Relaxed structures: Hf2Se3

In Hf2Se3, every Hf atom was replaced by Zr or Sn. Each began in the structure of Hf2Se3, and the atoms and the lattice relaxed within its symmetry.

Hf2Se3 (R-3), relaxed in PBEsol (GPAW):
{"group": "R-3", "cell": {"a": 6.341, "c": 19.001}, "sites": [["Hf", "3a", 0, 0, 0], ["Hf", "3b", 0, 0, 0.5], ["Hf", "6c", 0, 0, 0.1646], ["Se", "18f", 0, 0.6566, 0.0794]]}

Zr2Se3 (R-3), relaxed in PBEsol (GPAW):
{"group": "R-3", "cell": {"a": 6.372, "c": 19.248}, "sites": [["Se", "18f", 0.0002, 0.3431, 0.9205], ["Zr", "3a", 0, 0, 0], ["Zr", "3b", 0, 0, 0.5], ["Zr", "6c", 0, 0, 0.1647]]}

Sn2Se3 (R-3), relaxed in r2SCAN (VASP):
{"group": "R-3", "cell": {"a": 6.858, "c": 21.237}, "sites": [["Se", "18f", 0.0032, 0.3483, 0.5771], ["Sn", "3a", 0, 0, 0], ["Sn", "3b", 0, 0, 0.5], ["Sn", "6c", 0, 0, 0.1698]]}

Sn2Se3 (R-3), relaxed in PBEsol (GPAW):
{"group": "R-3", "cell": {"a": 6.759, "c": 20.977}, "sites": [["Se", "18f", 0.0001, 0.6583, 0.4211], ["Sn", "3a", 0, 0, 0], ["Sn", "3b", 0, 0, 0.5], ["Sn", "6c", 0, 0, 0.1685]]}
